Relaxed structures: P63/mmc Hf(10-11) on P-6m2 WC(10-10)

4 cells of Hf(10-11) on 9 of WC(10-10), with [1-210] along [1-21-6]; the film is strained by +2.7% and −1.1% in the plane and −0.6% along its normal. The learned potential PET-MAD placed the film on the substrate, for up to three pairs of terminations. DFT then relaxed up to 6 Å on each side of the interface, with the rest of the substrate held and the rest of the film rigid, and the same atoms of each slab alone.

The interface (C45Hf40W45), relaxed in r2SCAN+rVV10:
130
Lattice="-5.6658 2.9049 0 -2.8329 -11.6196 0 0 0 35.84" pbc="T T F"
W -5.668 -8.715 6.687
W -2.835 -8.715 6.687
W -5.668 -5.81 6.687
W -2.835 -5.81 6.687
W -5.668 -2.905 6.687
W -2.835 -2.905 6.687
W -5.668 0 6.687
W -2.835 0 6.687
W -0.002 0 6.687
C -4.253 -10.168 7.413
C -7.086 -7.263 7.413
C -4.253 -7.263 7.413
C -7.086 -4.358 7.413
C -4.253 -4.358 7.413
C -1.42 -4.358 7.413
C -4.253 -1.453 7.413
C -1.42 -1.453 7.413
C -4.253 1.452 7.413
W -2.834 -10.167 9.118
W -5.667 -7.262 9.118
W -2.834 -7.262 9.118
W -5.667 -4.357 9.118
W -2.834 -4.357 9.118
W -5.667 -1.452 9.118
W -2.834 -1.452 9.118
W -5.667 1.453 9.118
W -2.834 1.453 9.118
C -7.087 -8.715 9.974
C -4.254 -8.715 9.974
C -7.087 -5.81 9.974
C -4.254 -5.81 9.974
C -1.421 -5.81 9.974
C -4.254 -2.905 9.974
C -1.421 -2.905 9.974
C -4.254 0 9.974
C -1.421 0 9.974
W -5.666 -8.715 11.648
W -2.833 -8.715 11.648
W -5.666 -5.81 11.648
W -2.833 -5.81 11.648
W -5.666 -2.905 11.648
W -2.833 -2.905 11.648
W -5.666 0 11.648
W -2.833 0 11.648
W 0 0 11.648
C -4.249 -10.167 12.487
C -7.082 -7.262 12.487
C -4.249 -7.262 12.487
C -7.082 -4.357 12.487
C -4.249 -4.357 12.487
C -1.416 -4.357 12.487
C -4.249 -1.453 12.487
C -1.416 -1.453 12.487
C -4.249 1.453 12.487
W -5.665 -4.355 14.142
W -5.665 -10.163 14.18
W -2.831 -10.17 14.171
W -5.666 -7.27 14.161
W -2.835 -7.265 14.164
W -2.829 -4.353 14.163
W -2.831 -1.451 14.169
W -5.665 -1.449 14.159
W -5.662 1.452 14.178
C -7.077 -8.722 15.048
C -4.239 -8.706 15.01
C -7.1 -5.81 14.986
C -4.222 -5.805 14.984
C -1.436 -5.813 14.989
C -4.234 -2.905 14.984
C -1.425 -2.914 15.003
C -4.246 0.008 15.043
C -1.415 0.002 14.991
W -5.657 -5.811 16.567
W -5.67 -2.911 16.591
W -2.834 -11.61 16.718
W -5.65 -8.689 16.717
W -2.819 -8.715 16.717
W -2.831 -5.801 16.731
W -2.854 -2.913 16.72
W -5.677 -0.026 16.689
W -2.811 -0.002 16.714
C -4.238 -10.148 17.328
C -1.417 -1.472 17.264
C -4.238 -7.21 17.525
C -4.335 -1.467 17.534
C -7.01 -7.265 17.563
C -7.001 -4.367 17.625
C -4.307 -4.362 17.617
C -1.447 -4.383 17.553
C -4.263 1.453 17.718
Hf -5.571 -5.977 19.17
Hf -5.864 -2.708 19.232
Hf -2.815 -7.412 19.344
Hf -1.22 -1.553 19.318
Hf -4.385 -10.129 19.432
Hf -2.921 -4.213 19.446
Hf -4.074 -0.198 19.387
Hf -7.187 -8.579 19.499
Hf -4.901 -7.824 21.677
Hf -7.767 -6.351 21.674
Hf -3.496 -2.057 21.694
Hf -6.233 -0.603 21.673
Hf -2.202 -6.149 21.995
Hf -5.056 -4.698 21.97
Hf -0.773 -0.379 22.05
Hf -3.607 1.083 22.065
Hf -4.121 -9.7 24.046
Hf -6.954 -8.248 24.046
Hf -2.705 -3.89 24.046
Hf -5.538 -2.438 24.046
Hf -4.245 -6.62 24.447
Hf -7.078 -5.167 24.447
Hf -2.829 -0.81 24.447
Hf -5.662 0.643 24.447
Hf -1.934 -5.779 26.448
Hf -4.767 -4.326 26.448
Hf -0.518 0.031 26.448
Hf -3.351 1.484 26.448
Hf -3.498 -8.515 26.92
Hf -6.331 -7.062 26.92
Hf -2.081 -2.705 26.92
Hf -4.914 -1.253 26.92
Hf -3.943 -6.15 28.789
Hf -6.776 -4.697 28.789
Hf -2.527 -0.34 28.789
Hf -5.36 1.113 28.789
Hf -2.705 -10.382 29.151
Hf -5.538 -8.929 29.151
Hf -1.289 -4.572 29.151
Hf -4.122 -3.119 29.151

The strained slab of P63/mmc Hf(10-11) alone (Hf40), relaxed in r2SCAN+rVV10:
40
Lattice="-5.6658 2.9049 0 -2.8329 -11.6196 0 0 0 23.04" pbc="T T F"
Hf -2.762 -7.358 6.604
Hf -5.595 -5.905 6.605
Hf -1.346 -1.548 6.604
Hf -4.178 -0.096 6.605
Hf -4.375 -10.127 6.993
Hf -7.208 -8.674 6.993
Hf -2.959 -4.317 6.993
Hf -5.792 -2.864 6.993
Hf -4.797 -7.775 8.89
Hf -7.63 -6.323 8.89
Hf -3.381 -1.966 8.891
Hf -6.213 -0.513 8.891
Hf -2.13 -6.155 9.303
Hf -4.963 -4.703 9.303
Hf -0.714 -0.345 9.303
Hf -3.546 1.107 9.303
Hf -4.085 -9.711 11.317
Hf -6.918 -8.259 11.317
Hf -2.669 -3.902 11.317
Hf -5.502 -2.449 11.317
Hf -4.209 -6.631 11.718
Hf -7.042 -5.178 11.718
Hf -2.793 -0.821 11.718
Hf -5.626 0.631 11.718
Hf -1.898 -5.79 13.719
Hf -4.731 -4.338 13.719
Hf -0.482 0.02 13.719
Hf -3.314 1.472 13.719
Hf -3.462 -8.526 14.192
Hf -6.295 -7.074 14.192
Hf -2.045 -2.716 14.192
Hf -4.878 -1.264 14.192
Hf -3.907 -6.161 16.06
Hf -6.74 -4.709 16.06
Hf -2.491 -0.351 16.06
Hf -5.323 1.101 16.06
Hf -2.669 -10.393 16.422
Hf -5.502 -8.941 16.422
Hf -1.253 -4.583 16.422
Hf -4.086 -3.131 16.422
